Relaxed structures from a DFT study of Ge on B's site at the coherent twin boundary on (111) in BP (F-43m); a rotation twin

They can include metastable forms, forms that only their symmetry keeps from distorting, and reference structures, such as a clean host or a free molecule. Many lattices were held, and may come from another functional. Learned potentials proposed many of the starting structures, and made any amorphous part.

A periodic cell with the fault and a point defect at one site (167 B, 1 Ge and 168 P atoms, charge +1), relaxed in r2SCAN:
336
Lattice="9.6139 -5.5506 0 0 11.1011 0 0 0 36.678" pbc="T T T"
P 4.8 -2.772 1.915
P 8.009 -2.775 1.92
P -0.001 0 1.925
P 3.206 0.001 1.92
P 6.409 0 1.923
P 1.604 2.776 1.92
P 4.813 2.779 1.915
P 8.011 2.773 1.92
P -0.001 5.543 1.915
P 3.204 5.551 1.923
P 6.407 5.551 1.92
P 1.601 8.324 1.92
B 6.399 -3.695 2.561
B 1.602 -0.926 2.577
B 4.805 -0.924 2.577
B 8.01 -0.927 2.577
B 0 1.851 2.577
B 3.214 1.856 2.562
B 6.41 1.851 2.577
B 1.602 4.624 2.577
B 4.807 4.627 2.577
B 8.01 4.625 2.577
B 0 7.389 2.562
B 3.202 7.401 2.577
P 9.613 -3.692 4.539
P 1.609 -0.93 4.539
P 4.805 -0.922 4.54
P 8.008 -0.928 4.54
P 6.411 1.849 4.54
P 9.613 1.825 4.513
P 3.225 1.862 4.513
P 1.603 4.623 4.539
P 4.807 4.628 4.54
P 8.003 4.621 4.539
P 3.2 7.399 4.54
P 6.386 7.413 4.513
B 7.984 -4.611 5.154
B 3.207 -1.853 5.2
B 6.404 -1.846 5.198
B 9.613 -1.847 5.2
B 1.627 0.94 5.154
B 4.812 0.926 5.198
B 8.009 0.919 5.198
B 3.208 3.704 5.198
B 6.405 3.698 5.2
B 9.613 3.67 5.155
B 1.603 6.469 5.198
B 4.8 6.477 5.198
P 1.795 1.037 7.09
P 9.612 3.475 7.09
P 7.815 6.587 7.09
P 6.384 -1.826 7.165
P 9.612 -1.85 7.162
P 4.839 0.932 7.165
P 8 0.892 7.165
P 3.227 3.725 7.165
P 6.407 3.7 7.162
P 1.611 6.442 7.165
P 4.771 6.482 7.165
P 3.204 9.25 7.162
Ge 9.612 -5.55 7.84
B 7.98 -2.728 7.831
B 3.26 0.001 7.831
B 6.408 -0.001 7.832
B 9.612 -0.007 7.83
B 7.983 2.725 7.831
B 1.631 2.823 7.831
B 4.811 2.778 7.83
B 3.203 5.55 7.832
B 6.351 5.552 7.831
B 1.628 8.276 7.831
B 4.8 8.328 7.83
P 8.005 -2.771 9.824
P 3.211 0.001 9.824
P 6.409 -0.001 9.821
P 9.613 -0.002 9.818
P 1.607 2.78 9.824
P 4.807 2.775 9.818
P 8.009 2.767 9.824
P 3.204 5.55 9.821
P 6.401 5.551 9.823
P 1.604 8.317 9.824
P 4.806 8.325 9.819
P 0 11.1 10.06
B 6.404 -1.85 10.484
B 1.633 0.942 10.526
B 4.809 0.927 10.484
B 8.011 0.92 10.484
B -0.001 3.701 10.479
B 3.208 3.701 10.484
B 6.407 3.699 10.479
B 9.613 3.663 10.526
B 1.6 6.47 10.484
B 4.803 6.477 10.484
B 7.98 6.492 10.526
B 3.205 9.249 10.479
P 3.204 -1.851 12.443
P 6.406 -1.85 12.447
P 4.809 0.926 12.447
P 8.011 0.921 12.447
P -0.001 3.7 12.443
P 3.207 3.701 12.447
P 6.408 3.7 12.443
P 1.602 6.472 12.447
P 4.804 6.477 12.447
P 7.993 -4.616 12.478
P 1.62 0.935 12.478
P -0.001 9.229 12.478
B 4.805 -0.924 13.097
B 8.01 -0.927 13.097
B 6.411 1.85 13.097
B -0.001 1.854 13.105
B 3.217 1.857 13.114
B 1.603 4.623 13.097
B 4.807 4.626 13.097
B 8.007 4.623 13.105
B 0 7.385 13.114
B 3.202 7.4 13.097
B 6.396 7.407 13.114
B 1.605 10.173 13.105
P 6.403 -3.697 15.071
P 1.604 -0.926 15.066
P 4.806 -0.924 15.061
P 8.011 -0.926 15.061
P 0 1.852 15.066
P 3.21 1.854 15.071
P 6.41 1.851 15.061
P 1.602 4.625 15.061
P 4.807 4.626 15.061
P 8.009 4.625 15.066
P 0 7.394 15.071
P 3.204 7.401 15.061
B 4.803 -2.773 15.717
B 8.01 -2.774 15.716
B 0 0 15.713
B 3.206 0.001 15.716
B 6.409 0 15.711
B 1.604 2.776 15.716
B 4.81 2.778 15.717
B 8.011 2.773 15.715
B 0 5.546 15.717
B 3.204 5.551 15.711
B 6.407 5.552 15.716
B 1.602 8.324 15.716
P 4.805 -2.773 17.677
P 8.011 -2.774 17.677
P 0 0.001 17.676
P 3.205 0.001 17.677
P 6.409 0.001 17.674
P 1.603 2.777 17.677
P 4.809 2.777 17.677
P 8.011 2.776 17.677
P 0 5.549 17.677
P 3.205 5.551 17.674
P 6.409 5.551 17.677
P 1.603 8.326 17.677
B 8.011 -4.625 18.327
B 3.204 -1.849 18.328
B 6.409 -1.849 18.327
B 1.603 0.926 18.327
B 4.808 0.926 18.327
B 8.012 0.925 18.327
B 0 3.7 18.329
B 3.205 3.702 18.327
B 6.41 3.702 18.328
B 1.603 6.476 18.327
B 4.806 6.477 18.327
B 0 9.251 18.327
P 8.012 -4.624 20.288
P 3.205 -1.848 20.289
P 6.409 -1.848 20.288
P 1.603 0.927 20.288
P 4.808 0.927 20.288
P 8.012 0.926 20.288
P 0.001 3.702 20.289
P 3.205 3.702 20.288
P 6.41 3.702 20.289
P 1.603 6.477 20.288
P 4.807 6.477 20.288
P 0 9.253 20.288
B 6.409 -3.699 20.939
B 1.603 -0.923 20.939
B 4.807 -0.923 20.939
B 8.012 -0.924 20.939
B 0 1.852 20.939
B 3.205 1.852 20.939
B 6.41 1.852 20.939
B 1.603 4.627 20.939
B 4.808 4.627 20.939
B 8.012 4.627 20.939
B 0 7.402 20.939
B 3.205 7.402 20.939
P 6.41 -3.699 22.9
P 1.603 -0.923 22.9
P 4.808 -0.923 22.9
P 8.013 -0.923 22.9
P 0.001 1.852 22.9
P 3.206 1.852 22.9
P 6.41 1.852 22.9
P 1.604 4.627 22.9
P 4.808 4.627 22.9
P 8.013 4.627 22.9
P 0.001 7.402 22.9
P 3.206 7.402 22.9
B 4.808 -2.774 23.551
B 8.013 -2.774 23.551
B 0.001 0.002 23.551
B 3.206 0.002 23.551
B 6.41 0.002 23.551
B 1.603 2.777 23.551
B 4.808 2.777 23.551
B 8.013 2.777 23.551
B 0.001 5.552 23.551
B 3.206 5.552 23.551
B 6.41 5.552 23.551
B 1.603 8.327 23.551
P 4.808 -2.774 25.51
P 8.013 -2.774 25.51
P 0.001 0.002 25.51
P 3.206 0.002 25.51
P 6.41 0.002 25.51
P 1.604 2.777 25.51
P 4.808 2.777 25.51
P 8.013 2.777 25.51
P 0.001 5.552 25.51
P 3.206 5.552 25.51
P 6.41 5.553 25.51
P 1.603 8.328 25.51
B 8.013 -4.624 26.163
B 3.206 -1.848 26.163
B 6.41 -1.848 26.163
B 1.603 0.927 26.163
B 4.808 0.927 26.163
B 8.013 0.927 26.163
B 0.001 3.702 26.163
B 3.206 3.702 26.163
B 6.41 3.702 26.163
B 1.603 6.477 26.163
B 4.808 6.477 26.163
B 0.001 9.253 26.163
P 8.012 -4.624 28.147
P 3.205 -1.848 28.147
P 6.41 -1.848 28.147
P 1.603 0.927 28.147
P 4.808 0.927 28.147
P 8.012 0.927 28.147
P 0.001 3.702 28.147
P 3.205 3.702 28.147
P 6.41 3.702 28.147
P 1.603 6.477 28.147
P 4.808 6.477 28.147
P 0.001 9.253 28.147
B 4.808 -2.774 28.804
B 8.012 -2.774 28.804
B 0.001 0.002 28.804
B 3.205 0.002 28.804
B 6.41 0.002 28.804
B 1.603 2.777 28.804
B 4.808 2.777 28.804
B 8.012 2.777 28.804
B 0.001 5.552 28.804
B 3.205 5.552 28.804
B 6.41 5.552 28.804
B 1.603 8.328 28.804
P 4.808 -2.774 30.761
P 8.012 -2.774 30.761
P 0 0.001 30.761
P 3.205 0.001 30.761
P 6.41 0.001 30.761
P 1.603 2.776 30.761
P 4.807 2.776 30.761
P 8.012 2.777 30.761
P 0.001 5.552 30.761
P 3.205 5.552 30.761
P 6.41 5.552 30.761
P 1.603 8.327 30.761
B 6.41 -3.699 31.414
B 1.603 -0.924 31.413
B 4.808 -0.924 31.413
B 8.012 -0.924 31.413
B 0.001 1.851 31.413
B 3.205 1.851 31.414
B 6.41 1.851 31.413
B 1.603 4.627 31.413
B 4.808 4.627 31.413
B 8.012 4.627 31.413
B 0.001 7.402 31.414
B 3.205 7.402 31.413
P 6.41 -3.7 33.374
P 1.602 -0.924 33.373
P 4.807 -0.924 33.373
P 8.012 -0.925 33.373
P 0 1.85 33.373
P 3.205 1.851 33.374
P 6.41 1.851 33.373
P 1.603 4.626 33.373
P 4.807 4.626 33.373
P 8.012 4.626 33.373
P 0 7.401 33.374
P 3.205 7.401 33.373
B 8.012 -4.625 34.026
B 3.204 -1.849 34.025
B 6.41 -1.849 34.026
B 1.603 0.926 34.026
B 4.808 0.926 34.026
B 8.012 0.926 34.026
B 0.001 3.7 34.025
B 3.205 3.701 34.026
B 6.411 3.701 34.025
B 1.603 6.476 34.026
B 4.807 6.476 34.026
B 0.001 9.252 34.026
P 8.011 -4.625 35.987
P 3.203 -1.849 35.983
P 6.408 -1.849 35.986
P 1.602 0.925 35.986
P 4.807 0.926 35.986
P 8.011 0.925 35.986
P 0 3.699 35.983
P 3.205 3.701 35.986
P 6.41 3.701 35.983
P 1.602 6.475 35.986
P 4.806 6.476 35.986
P 0 9.252 35.987
B 4.804 -2.773 36.636
B 8.012 -2.775 36.639
B 0 0.001 36.642
B 3.204 0 36.639
B 6.409 0 36.641
B 1.602 2.776 36.639
B 4.81 2.778 36.636
B 8.011 2.776 36.639
B 0 5.547 36.636
B 3.204 5.551 36.641
B 6.409 5.551 36.639
B 1.602 8.327 36.639

A periodic cell with the fault and a point defect at one site (167 B, 1 Ge and 168 P atoms, charge +1), relaxed in r2SCAN:
336
Lattice="9.6139 -5.5506 0 0 11.1011 0 0 0 36.678" pbc="T T T"
P 8.012 -2.777 1.924
P 3.205 -0.002 1.925
P 6.41 -0.001 1.922
P 1.603 2.773 1.925
P 4.808 2.773 1.924
P 8.013 2.773 1.922
P 0.001 5.548 1.921
P 3.206 5.548 1.922
P 6.41 5.549 1.922
P 1.603 8.324 1.924
P 4.807 8.324 1.922
P 0.001 11.099 1.925
B 1.603 -0.926 2.579
B 4.808 -0.927 2.576
B 8.011 -0.926 2.575
B 0.001 1.848 2.579
B 3.205 1.848 2.579
B 6.411 1.849 2.575
B 1.603 4.624 2.576
B 4.809 4.624 2.575
B 8.012 4.623 2.576
B 0.001 7.397 2.574
B 3.205 7.397 2.575
B 6.408 7.4 2.574
P 9.613 -3.701 4.54
P 4.809 -0.928 4.535
P 8.008 -0.925 4.533
P 3.207 1.849 4.54
P 6.413 1.85 4.533
P 1.603 4.626 4.535
P 4.811 4.626 4.533
P 8.01 4.623 4.535
P 0 7.395 4.533
P 3.205 7.395 4.533
P 6.406 7.401 4.533
P 1.603 10.172 4.54
B 6.41 -1.852 5.193
B 9.61 -1.847 5.184
B 1.603 0.923 5.2
B 4.814 0.925 5.184
B 8.012 0.923 5.191
B 3.21 3.704 5.184
B 6.409 3.699 5.193
B 9.612 3.692 5.183
B 1.603 6.474 5.193
B 4.807 6.474 5.191
B 8.005 6.475 5.184
B 3.207 9.243 5.184
P 9.603 -1.839 7.137
P 4.823 0.926 7.138
P 3.215 3.712 7.137
P 9.607 3.683 7.137
P 7.995 6.477 7.137
P 3.21 9.234 7.138
P 6.41 -1.852 7.155
P 1.602 0.924 7.168
P 8.011 0.924 7.151
P 6.407 3.698 7.155
P 1.602 6.476 7.155
P 4.806 6.474 7.151
B 8.013 -2.778 7.81
B 3.233 -0.018 7.77
B 6.416 -0.003 7.815
B 9.611 0.006 7.815
B 1.602 2.807 7.77
B 4.804 2.773 7.81
B 8.006 2.768 7.815
B 6.401 5.548 7.815
B 9.585 5.533 7.769
B 3.207 5.557 7.815
B 1.602 8.327 7.81
B 4.812 8.319 7.815
P 3.4 -0.114 9.727
P 1.601 3.002 9.726
P 9.416 5.436 9.726
P 8.01 -2.775 9.798
P 6.442 -0.006 9.807
P 9.6 0.032 9.807
P 7.989 2.748 9.807
P 4.806 2.775 9.798
P 6.374 5.545 9.807
P 3.216 5.583 9.807
P 1.601 8.325 9.798
P 4.828 8.299 9.807
B 6.414 -1.853 10.473
B 9.583 -1.803 10.475
Ge 1.6 0.925 10.476
B 4.862 0.926 10.475
B 8.01 0.925 10.479
B 3.233 3.748 10.475
B 6.403 3.697 10.473
B 9.586 3.651 10.475
B 1.601 6.481 10.473
B 4.806 6.476 10.479
B 7.955 6.477 10.475
B 3.23 9.202 10.475
P 3.212 -1.853 12.443
P 6.412 -1.852 12.436
P 4.813 0.92 12.443
P 8.01 0.926 12.441
P -0.001 3.71 12.443
P 3.202 3.711 12.443
P 6.403 3.699 12.437
P 9.604 3.697 12.443
P 1.601 6.481 12.436
P 4.805 6.476 12.441
P 8.003 6.471 12.442
P 1.6 0.926 12.681
B 6.406 -3.699 13.098
B 9.58 -3.681 13.14
B 4.811 -0.928 13.096
B 8.008 -0.923 13.098
B 9.612 1.849 13.098
B 3.236 1.87 13.14
B 6.41 1.852 13.098
B 1.601 4.633 13.096
B 4.807 4.627 13.098
B 8.004 4.623 13.096
B 3.203 7.4 13.098
B 1.601 10.139 13.14
P 6.406 -3.698 15.063
P 9.593 -3.688 15.094
P 4.807 -0.925 15.062
P 8.008 -0.922 15.063
P 9.612 1.85 15.063
P 3.222 1.863 15.094
P 6.409 1.852 15.063
P 1.601 4.63 15.061
P 4.807 4.628 15.063
P 8.007 4.626 15.062
P 3.203 7.4 15.063
P 1.601 10.156 15.094
B 4.804 -2.774 15.715
B 7.997 -2.766 15.732
B 3.207 -0.001 15.721
B 6.407 0.003 15.715
B 9.611 0.001 15.715
B 1.6 2.782 15.721
B 4.818 2.785 15.732
B 8.011 2.776 15.715
B 9.608 5.55 15.721
B 3.204 5.552 15.715
B 6.408 5.554 15.715
B 1.601 8.313 15.732
P 9.61 -5.549 17.682
P 4.805 -2.773 17.678
P 8.004 -2.77 17.688
P 3.205 0.001 17.683
P 6.408 0.003 17.678
P 9.612 0.002 17.678
P 1.601 2.78 17.683
P 4.811 2.781 17.688
P 8.01 2.777 17.678
P 3.203 5.552 17.678
P 6.408 5.553 17.678
P 1.601 8.321 17.688
B 8.008 -4.622 18.332
B 3.203 -1.85 18.332
B 6.404 -1.846 18.334
B 9.611 -1.847 18.332
B 1.601 0.927 18.329
B 4.807 0.928 18.332
B 8.01 0.927 18.329
B 3.205 3.704 18.332
B 6.411 3.705 18.335
B 9.612 3.701 18.332
B 1.601 6.474 18.335
B 4.805 6.478 18.329
P 8.01 -4.623 20.293
P 3.204 -1.848 20.294
P 6.406 -1.847 20.294
P 9.612 -1.847 20.294
P 1.601 0.928 20.292
P 4.807 0.928 20.294
P 8.01 0.928 20.292
P 3.204 3.703 20.294
P 6.41 3.704 20.295
P 9.613 3.702 20.293
P 1.601 6.476 20.295
P 4.806 6.478 20.292
B 6.407 -3.697 20.943
B 9.613 -3.698 20.943
B 1.601 -0.923 20.943
B 4.805 -0.922 20.945
B 8.01 -0.922 20.943
B 3.204 1.853 20.943
B 6.409 1.853 20.944
B 9.613 1.852 20.943
B 1.601 4.627 20.945
B 4.806 4.628 20.944
B 8.011 4.629 20.945
B 3.204 7.402 20.943
P 6.409 -3.698 22.904
P 1.602 -0.923 22.904
P 4.806 -0.922 22.905
P 8.011 -0.922 22.904
P 0 1.853 22.904
P 3.204 1.853 22.904
P 6.409 1.853 22.904
P 1.602 4.627 22.906
P 4.807 4.628 22.904
P 8.012 4.628 22.906
P 0 7.403 22.904
P 3.204 7.403 22.904
B 4.806 -2.773 23.556
B 8.011 -2.773 23.555
B 0 0.003 23.556
B 3.204 0.003 23.556
B 6.409 0.003 23.556
B 1.602 2.777 23.556
B 4.807 2.778 23.555
B 8.011 2.778 23.556
B -0.001 5.553 23.556
B 3.204 5.553 23.556
B 6.409 5.553 23.556
B 1.602 8.328 23.555
P 4.807 -2.773 25.515
P 8.012 -2.773 25.515
P 0 0.002 25.515
P 3.205 0.002 25.515
P 6.41 0.002 25.515
P 1.603 2.777 25.515
P 4.807 2.777 25.515
P 8.012 2.777 25.515
P 0 5.553 25.515
P 3.205 5.553 25.515
P 6.409 5.553 25.515
P 1.603 8.328 25.515
B 8.012 -4.624 26.167
B 3.205 -1.848 26.167
B 6.409 -1.848 26.167
B 1.603 0.927 26.168
B 4.807 0.927 26.167
B 8.012 0.927 26.168
B 0 3.702 26.167
B 3.205 3.702 26.167
B 6.41 3.702 26.167
B 1.603 6.477 26.168
B 4.807 6.477 26.168
B 0 9.253 26.167
P 8.012 -4.624 28.151
P 3.205 -1.849 28.151
P 6.41 -1.849 28.151
P 1.603 0.926 28.151
P 4.808 0.926 28.151
P 8.012 0.926 28.151
P 0.001 3.701 28.151
P 3.205 3.701 28.151
P 6.41 3.701 28.151
P 1.603 6.477 28.151
P 4.808 6.477 28.151
P 0.001 9.252 28.151
B 4.808 -2.774 28.808
B 8.013 -2.774 28.808
B 0.001 0.001 28.808
B 3.206 0.001 28.808
B 6.41 0.001 28.808
B 1.603 2.776 28.808
B 4.808 2.776 28.808
B 8.012 2.776 28.808
B 0.001 5.551 28.808
B 3.205 5.552 28.808
B 6.41 5.551 28.808
B 1.603 8.327 28.808
P 4.808 -2.775 30.765
P 8.013 -2.775 30.765
P 0.001 0 30.765
P 3.206 0 30.765
P 6.41 0 30.765
P 1.603 2.776 30.765
P 4.808 2.775 30.766
P 8.012 2.775 30.765
P 0.001 5.551 30.765
P 3.205 5.551 30.765
P 6.41 5.551 30.765
P 1.603 8.326 30.766
B 6.41 -3.7 31.417
B 1.603 -0.925 31.417
B 4.808 -0.925 31.417
B 8.013 -0.925 31.417
B 0.001 1.85 31.417
B 3.205 1.85 31.417
B 6.41 1.85 31.417
B 1.603 4.626 31.417
B 4.808 4.626 31.417
B 8.012 4.625 31.417
B 0.001 7.401 31.417
B 3.206 7.401 31.417
P 6.41 -3.701 33.377
P 1.603 -0.926 33.377
P 4.808 -0.926 33.377
P 8.013 -0.926 33.377
P 0.001 1.849 33.377
P 3.205 1.849 33.377
P 6.41 1.849 33.377
P 1.603 4.625 33.377
P 4.808 4.625 33.377
P 8.013 4.625 33.377
P 0.001 7.4 33.377
P 3.206 7.4 33.377
B 8.013 -4.626 34.029
B 3.205 -1.851 34.029
B 6.41 -1.851 34.029
B 1.603 0.924 34.03
B 4.808 0.924 34.029
B 8.013 0.924 34.029
B 0.001 3.699 34.029
B 3.206 3.699 34.029
B 6.41 3.699 34.029
B 1.603 6.475 34.029
B 4.808 6.475 34.029
B 0.001 9.25 34.029
P 8.013 -4.627 35.989
P 3.205 -1.851 35.989
P 6.41 -1.852 35.989
P 1.603 0.924 35.99
P 4.807 0.924 35.989
P 8.013 0.924 35.988
P 0.001 3.698 35.989
P 3.206 3.698 35.989
P 6.41 3.699 35.989
P 1.603 6.474 35.989
P 4.808 6.474 35.988
P 0.001 9.25 35.989
B 4.807 -2.777 36.641
B 8.013 -2.777 36.642
B 0.001 -0.001 36.643
B 3.205 -0.001 36.643
B 6.41 -0.001 36.641
B 1.603 2.774 36.643
B 4.808 2.774 36.642
B 8.013 2.774 36.641
B 0.001 5.549 36.641
B 3.206 5.549 36.641
B 6.411 5.549 36.641
B 1.603 8.325 36.642

A periodic cell with the fault and a point defect at one site (167 B, 1 Ge and 168 P atoms, charge +1), relaxed in r2SCAN:
336
Lattice="9.6139 -5.5506 0 0 11.1011 0 0 0 36.678" pbc="T T T"
P 7.991 -2.763 1.894
P 3.214 -0.005 1.922
P 6.41 0.003 1.923
P 9.613 -0.002 1.923
P 1.604 2.784 1.922
P 4.83 2.788 1.895
P 8.016 2.775 1.923
P 3.208 5.549 1.923
P 9.608 5.546 1.922
P 6.411 5.554 1.923
P 1.604 8.301 1.895
P 4.806 8.324 1.923
B 9.588 -3.685 2.535
B 3.234 1.866 2.536
B 1.604 10.145 2.536
B 6.406 -3.699 2.581
B 4.813 -0.927 2.583
B 8.009 -0.921 2.581
B 6.417 1.852 2.581
B 1.604 4.63 2.583
B 4.812 4.63 2.581
B 8.01 4.624 2.583
B 0 7.395 2.581
B 3.208 7.395 2.581
P 9.421 -3.587 4.471
P 4.81 -0.926 4.546
P 7.99 -0.9 4.55
P 9.604 1.82 4.55
P 6.443 1.859 4.55
P 3.4 1.963 4.471
P 1.603 4.629 4.546
P 8.01 4.625 4.546
P 4.83 4.651 4.55
P 3.216 7.369 4.55
P 6.378 7.408 4.55
P 1.604 9.952 4.471
B 6.406 -1.847 5.215
B 9.588 -1.801 5.215
Ge 1.604 0.926 5.213
B 4.864 0.925 5.214
B 8.012 0.926 5.214
B 3.232 3.749 5.214
B 6.415 3.705 5.215
B 9.587 3.654 5.214
B 1.603 6.471 5.214
B 4.808 6.476 5.214
B 7.958 6.476 5.215
B 3.235 9.204 5.214
P 8.006 -4.619 7.184
P 6.406 -1.848 7.179
P 9.607 -1.846 7.184
P 4.814 0.932 7.184
P 8.012 0.926 7.179
P 3.214 3.704 7.184
P 6.414 3.704 7.179
P 1.602 6.473 7.179
P 4.807 6.476 7.179
P 0.002 9.244 7.184
P 3.203 9.243 7.184
P 1.604 0.926 7.415
B 4.808 -2.776 7.839
B 8.008 -2.771 7.841
B 6.412 0.001 7.839
B 4.813 2.779 7.841
B 8.011 2.775 7.839
B -0.001 5.553 7.839
B 3.206 5.553 7.839
B 6.408 5.552 7.839
B 1.603 8.321 7.841
B 3.236 -0.016 7.882
B 1.603 2.811 7.882
B 9.585 5.535 7.882
P 4.809 -2.776 9.827
P 8.012 -2.774 9.83
P 6.413 0.001 9.827
P 4.808 2.777 9.829
P 8.011 2.774 9.827
P 0 5.554 9.828
P 3.206 5.554 9.827
P 6.408 5.551 9.828
P 1.603 8.327 9.829
P 3.223 -0.009 9.859
P 1.603 2.796 9.86
P 9.598 5.542 9.86
B 6.41 -1.849 10.485
B 9.608 -1.842 10.496
B 1.603 0.926 10.492
B 4.817 0.929 10.496
B 8.012 0.926 10.485
B 3.212 3.709 10.496
B 6.41 3.702 10.485
B 9.612 3.692 10.495
B 1.603 6.477 10.485
B 4.808 6.477 10.485
B 8.003 6.479 10.496
B 3.208 9.243 10.495
P 6.409 -1.849 12.446
P 8.012 0.926 12.446
P 6.41 3.702 12.446
P 1.603 6.477 12.446
P 4.807 6.477 12.446
P 8.008 -4.622 12.452
P 9.611 -1.846 12.452
P 1.603 0.926 12.451
P 4.811 0.928 12.452
P 3.208 3.705 12.452
P 0 9.248 12.452
P 3.206 9.248 12.452
B 6.407 -3.698 13.1
B 9.612 -3.698 13.099
B 1.602 -0.926 13.099
B 4.808 -0.924 13.099
B 8.009 -0.922 13.1
B 3.206 1.853 13.099
B 6.412 1.853 13.1
B 1.603 4.628 13.099
B 4.81 4.628 13.1
B 8.011 4.626 13.098
B 0 7.399 13.1
B 3.205 7.399 13.1
P 6.408 -3.698 15.061
P 1.602 -0.924 15.06
P 4.807 -0.924 15.06
P 8.01 -0.923 15.061
P -0.001 1.852 15.06
P 3.205 1.852 15.06
P 6.41 1.852 15.06
P 1.602 4.627 15.06
P 4.808 4.628 15.06
P 8.011 4.627 15.06
P 0 7.401 15.06
P 3.204 7.401 15.061
B 4.806 -2.774 15.711
B 8.01 -2.774 15.71
B -0.001 0.001 15.71
B 3.204 0.001 15.71
B 6.408 0.002 15.711
B 9.613 0.001 15.711
B 1.602 2.777 15.71
B 4.807 2.777 15.71
B 8.011 2.777 15.711
B 3.204 5.551 15.711
B 6.409 5.552 15.711
B 1.602 8.327 15.71
P 9.613 -5.549 17.671
P 4.805 -2.774 17.672
P 8.01 -2.774 17.671
P 3.203 0.001 17.671
P 6.408 0.002 17.672
P 9.612 0.001 17.672
P 1.601 2.776 17.671
P 4.806 2.777 17.671
P 8.01 2.777 17.672
P 3.203 5.552 17.672
P 6.408 5.552 17.672
P 1.601 8.327 17.671
B 8.01 -4.624 18.322
B 3.203 -1.849 18.323
B 6.408 -1.849 18.322
B 9.612 -1.849 18.323
B 1.601 0.926 18.323
B 4.805 0.927 18.323
B 8.01 0.926 18.323
B 3.203 3.702 18.322
B 6.408 3.702 18.322
B 9.612 3.702 18.322
B 1.601 6.477 18.322
B 4.805 6.477 18.323
P 8.01 -4.625 20.283
P 3.203 -1.849 20.283
P 6.407 -1.849 20.283
P 9.612 -1.849 20.283
P 1.6 0.926 20.283
P 4.805 0.926 20.283
P 8.01 0.926 20.283
P 3.203 3.701 20.283
P 6.407 3.701 20.283
P 9.612 3.702 20.283
P 1.6 6.477 20.283
P 4.805 6.477 20.283
B 6.407 -3.699 20.934
B 9.612 -3.699 20.934
B 1.6 -0.924 20.934
B 4.805 -0.924 20.935
B 8.009 -0.924 20.934
B 3.203 1.851 20.934
B 6.407 1.851 20.934
B 9.612 1.851 20.934
B 1.6 4.626 20.935
B 4.805 4.626 20.934
B 8.009 4.626 20.935
B 3.202 7.402 20.934
P 6.408 -3.7 22.895
P 9.613 -3.7 22.895
P 1.601 -0.925 22.895
P 4.805 -0.925 22.895
P 8.01 -0.925 22.895
P 3.203 1.851 22.895
P 6.408 1.85 22.895
P 9.613 1.851 22.894
P 1.601 4.626 22.895
P 4.805 4.626 22.895
P 8.01 4.626 22.895
P 3.203 7.401 22.895
B 9.612 -5.55 23.546
B 4.805 -2.775 23.546
B 8.01 -2.775 23.546
B 3.203 0 23.546
B 6.408 0 23.546
B 9.612 0.001 23.546
B 1.601 2.776 23.546
B 4.805 2.776 23.546
B 8.01 2.775 23.546
B 3.203 5.551 23.546
B 6.408 5.551 23.546
B 1.601 8.326 23.546
P 9.613 -5.551 25.505
P 4.806 -2.775 25.505
P 8.01 -2.775 25.505
P 3.203 0 25.505
P 6.408 0 25.505
P 9.613 0 25.505
P 1.601 2.775 25.505
P 4.805 2.775 25.505
P 8.01 2.775 25.505
P 3.203 5.551 25.505
P 6.408 5.55 25.505
P 1.601 8.326 25.505
B 8.01 -4.626 26.158
B 3.203 -1.85 26.159
B 6.408 -1.85 26.159
B 9.612 -1.85 26.158
B 1.601 0.925 26.158
B 4.805 0.925 26.159
B 8.01 0.925 26.159
B 3.203 3.7 26.159
B 6.408 3.7 26.159
B 9.612 3.7 26.159
B 1.601 6.476 26.159
B 4.806 6.476 26.159
P 8.011 -4.626 28.142
P 3.204 -1.851 28.142
P 6.409 -1.851 28.142
P 1.602 0.925 28.141
P 4.806 0.925 28.142
P 8.011 0.925 28.142
P -0.001 3.7 28.142
P 3.204 3.7 28.142
P 6.408 3.7 28.142
P 1.602 6.476 28.142
P 4.806 6.475 28.142
P -0.001 9.251 28.142
B 4.806 -2.776 28.799
B 8.011 -2.776 28.8
B 0 0 28.799
B 3.204 0 28.799
B 6.409 0 28.799
B 1.602 2.775 28.799
B 4.806 2.775 28.8
B 8.011 2.775 28.799
B 0 5.55 28.799
B 3.204 5.55 28.799
B 6.409 5.55 28.799
B 1.602 8.326 28.8
P 8.011 -2.776 30.757
P 0 -0.001 30.756
P 3.204 -0.001 30.756
P 6.409 -0.001 30.756
P 1.602 2.774 30.756
P 4.807 2.774 30.757
P 8.012 2.774 30.756
P 0 5.549 30.756
P 3.205 5.55 30.756
P 6.409 5.55 30.756
P 1.602 8.325 30.757
P 4.807 8.325 30.756
B 1.602 -0.926 31.41
B 4.806 -0.925 31.407
B 8.012 -0.926 31.409
B 0 1.849 31.41
B 3.204 1.849 31.41
B 6.409 1.849 31.409
B 1.603 4.624 31.407
B 4.807 4.625 31.409
B 8.012 4.625 31.407
B 0 7.4 31.409
B 3.205 7.4 31.409
B 6.409 7.4 31.409
P 6.41 -3.701 33.369
P 1.603 -0.926 33.37
P 4.806 -0.925 33.365
P 8.012 -0.926 33.369
P 0.001 1.849 33.37
P 3.205 1.849 33.37
P 6.41 1.849 33.369
P 1.603 4.623 33.366
P 4.808 4.625 33.369
P 8.014 4.625 33.366
P 0.001 7.399 33.369
P 3.206 7.399 33.369
B 8.013 -4.627 34.022
B 3.206 -1.851 34.022
B 6.407 -1.849 34.018
B 1.603 0.924 34.025
B 4.808 0.924 34.022
B 8.013 0.924 34.023
B 0.002 3.699 34.022
B 3.206 3.699 34.022
B 6.414 3.701 34.018
B 1.604 6.471 34.018
B 4.808 6.475 34.023
B 0.001 9.25 34.022
P 8.011 -4.625 35.981
P 6.404 -1.847 35.975
P 1.604 0.924 35.986
P 4.81 0.925 35.981
P 8.013 0.924 35.984
P 0 3.701 35.981
P 3.208 3.701 35.981
P 6.417 3.704 35.976
P 1.604 6.467 35.975
P 4.809 6.475 35.984
P 0.002 9.248 35.981
P 3.206 9.248 35.981
B 4.808 -2.776 36.638
B 8.003 -2.77 36.621
B 0.001 -0.001 36.638
B 3.207 -0.001 36.638
B 6.41 0 36.638
B 1.604 2.776 36.638
B 4.819 2.78 36.622
B 8.015 2.775 36.638
B 0.001 5.548 36.638
B 3.207 5.549 36.638
B 6.412 5.551 36.638
B 1.604 8.313 36.622
